Relaxed structures from a DFT study of an adatom of Pd on free-standing monolayer 1T-SnS2

They can include metastable forms and reference structures, such as a clean host or a free molecule. Learned potentials proposed many of the starting structures, and made any amorphous part.

A slab (PdS72Sn36), relaxed in rev-vdW-DF2:
109
Lattice="22.0974 0 0 -11.0487 19.1369 0 0 0 19" pbc="T T F"
S 1.983 1.146 7.852
S 20.112 1.145 7.856
S 11.047 16.847 7.855
S 5.515 1.056 8.016
S 9.205 1.068 7.979
S 12.895 1.069 7.983
S 16.582 1.056 8.023
S 3.671 4.249 8.016
S 7.356 4.248 7.993
S 14.741 4.247 7.998
S 18.425 4.249 8.021
S -0.002 4.284 8.007
S 11.05 4.252 7.986
S -1.844 7.448 7.974
S 1.843 7.448 7.973
S 5.527 7.438 7.979
S 9.207 7.443 7.985
S 12.891 7.442 7.986
S 16.57 7.436 7.982
S -3.686 10.63 7.957
S 0 10.633 7.952
S 3.685 10.632 7.958
S 7.372 10.633 7.981
S 11.048 10.644 7.995
S 14.725 10.632 7.98
S -5.521 13.817 7.972
S -1.84 13.821 7.951
S 1.841 13.822 7.954
S 5.52 13.818 7.977
S 9.204 13.834 8.02
S 12.891 13.833 8.018
S -7.34 16.995 8.005
S -3.677 17.01 7.972
S 0.001 17.014 7.959
S 3.677 17.01 7.978
S 7.338 16.996 8.011
Sn 0 0 8.66
Sn -1.842 9.578 9.443
Sn 1.842 9.578 9.443
Sn -3.676 12.753 9.442
Sn 0 12.758 9.432
Sn 3.675 12.753 9.445
Sn -1.834 15.944 9.442
Sn 1.833 15.944 9.446
Sn -1.833 3.246 9.536
Sn 1.832 3.246 9.533
Sn 5.521 3.188 9.497
Sn 9.207 3.191 9.472
Sn 12.89 3.191 9.475
Sn 16.575 3.188 9.504
Sn -3.685 6.402 9.479
Sn 0 6.412 9.477
Sn 3.685 6.402 9.475
Sn 7.367 6.378 9.471
Sn 11.048 6.379 9.468
Sn 14.73 6.378 9.475
Sn -5.522 9.57 9.455
Sn 5.521 9.57 9.455
Sn 9.208 9.568 9.473
Sn 12.889 9.568 9.473
Sn -7.348 12.745 9.476
Sn 7.347 12.745 9.479
Sn 11.048 12.761 9.5
Sn -9.154 15.927 9.534
Sn -5.496 15.931 9.474
Sn 5.495 15.931 9.481
Sn 9.154 15.927 9.537
Sn -7.321 19.101 9.532
Sn -3.662 19.128 9.475
Sn 0 19.134 9.456
Sn 3.662 19.128 9.482
Sn 7.321 19.102 9.538
S -3.687 8.53 10.945
S 0 8.537 10.941
S 3.687 8.529 10.943
S 7.362 8.507 10.948
S 14.735 8.508 10.95
S -5.506 11.68 10.943
S -1.837 11.699 10.925
S 1.835 11.698 10.926
S 5.506 11.679 10.945
S -3.656 14.869 10.939
S -0.001 14.878 10.926
S 3.655 14.868 10.944
S -1.82 18.066 10.943
S 1.817 18.066 10.947
S 3.666 2.116 10.976
S 7.373 2.124 10.962
S 11.047 2.123 10.95
S 14.723 2.124 10.968
S 18.432 2.117 10.981
S 5.525 5.324 10.962
S 9.209 5.318 10.954
S 12.887 5.318 10.957
S 16.572 5.325 10.967
S -1.858 5.397 10.98
S 1.859 5.397 10.977
S 11.048 8.503 10.955
S 9.201 11.69 10.965
S 12.897 11.69 10.964
S -7.304 14.83 10.978
S 7.305 14.829 10.982
S 11.049 14.905 10.979
S -5.446 18.048 10.977
S 5.446 18.048 10.984
Pd 0 0.001 11.148
S 0.001 2.343 11.056
S -9.02 17.967 11.054
S 9.021 17.966 11.059
